Relaxed structures: Pnma Ca2SiO4(110) on Fd-3m C(111)

1 cell of Ca2SiO4(110) on 12 of C(111), with [001] along [10-1]; the film is strained by +0.2% and −0.8% in the plane and +0.4% along its normal. The learned potential PET-MAD placed the film on the substrate, for up to three pairs of terminations. DFT then relaxed up to 6 Å on each side of the interface, with the rest of the substrate held and the rest of the film rigid, and the same atoms of each slab alone.

The strained slab of Pnma Ca2SiO4(110) alone (28 Ca, 56 O and 14 Si atoms), relaxed in r2SCAN+rVV10:
98
Lattice="-5.0329 0 0 0 -13.0759 0 0 0 36" pbc="T T F"
Ca -2.579 -5.554 6.579
O -3.994 -4.123 7.349
O -4.024 -6.642 7.729
Si -4.696 -5.255 8.335
O -1.294 -5.271 8.279
O -1.204 -1.444 8.744
Ca -2.603 -3.265 9.093
Ca -2.636 -12.85 9.554
Ca -2.669 -6.893 9.762
O -4.088 -5.039 9.833
O -3.888 -1.63 10.18
Si -0.488 -1.601 10.205
O -3.536 -8.672 10.569
O -3.592 -11.364 10.717
O -1.139 -2.97 10.866
O -1.117 -0.373 11.1
Si -2.992 -9.993 11.377
O -1.387 -10.029 11.445
O -1.566 -6.398 11.605
Ca -0.053 -4.639 12.038
Ca -0.149 -8.292 12.129
Ca -2.61 -1.779 12.252
Ca -0.154 -11.716 12.408
O -3.704 -9.903 12.875
O -3.879 -6.422 13.065
Si -2.257 -6.408 13.108
O -4.089 -0.458 13.412
O -4.137 -3.061 13.478
O -1.604 -5.092 13.837
O -1.609 -7.708 13.877
Si -4.769 -1.725 14.214
O -1.357 -1.691 14.194
O -1.121 -11.245 14.479
Ca -2.669 -9.435 14.924
Ca -2.621 -12.999 15.102
Ca -0.105 -6.461 15.1
Ca -2.572 -3.486 15.281
O -4.121 -1.678 15.724
O -3.884 -11.233 16.012
Si -0.472 -11.197 15.989
O -3.635 -5.213 16.325
O -3.639 -7.829 16.367
O -1.12 -9.883 16.734
O -1.117 -12.5 16.777
Si -2.989 -6.515 17.112
O -1.368 -6.479 17.087
O -1.604 -2.958 17.377
Ca -0.055 -1.152 17.821
Ca -2.619 -11.251 18.001
Ca -0.104 -4.715 18
Ca -0.153 -8.277 18.177
O -3.635 -6.469 18.623
O -3.874 -2.946 18.908
Si -2.253 -2.912 18.887
O -4.124 -10.005 19.223
O -4.119 -12.621 19.264
O -1.604 -1.599 19.633
O -1.609 -4.216 19.673
Si -4.769 -11.308 20.01
O -1.357 -11.274 19.99
O -1.121 -7.753 20.275
Ca -2.669 -5.942 20.721
Ca -2.621 -9.506 20.898
Ca -0.105 -2.969 20.896
Ca -2.572 -13.07 21.077
O -4.121 -11.261 21.52
O -3.884 -7.741 21.809
Si -0.472 -7.705 21.785
O -3.635 -1.72 22.121
O -3.639 -4.337 22.163
O -1.12 -6.391 22.53
O -1.117 -9.008 22.574
Si -2.987 -3.02 22.892
O -1.366 -3.02 22.927
O -1.534 -12.613 23.122
Ca -0.048 -10.81 23.596
Ca -2.62 -7.705 23.762
Ca -0.064 -1.148 23.87
Ca -0.15 -4.801 23.968
O -3.675 -3.032 24.393
O -3.851 -12.492 24.548
Si -2.246 -12.52 24.619
O -4.123 -9.088 24.913
O -4.1 -6.485 25.117
O -1.659 -11.142 25.273
O -1.704 -0.761 25.433
Si -4.749 -7.849 25.795
O -1.348 -7.821 25.825
O -1.147 -4.385 26.153
Ca -2.577 -2.536 26.249
Ca -2.607 -9.679 26.49
Ca -2.634 -6.174 26.898
O -4.029 -7.982 27.254
O -3.939 -4.156 27.703
Si -0.536 -4.176 27.651
O -1.207 -2.793 28.264
O -1.23 -5.318 28.625
Ca -2.646 -3.898 29.424
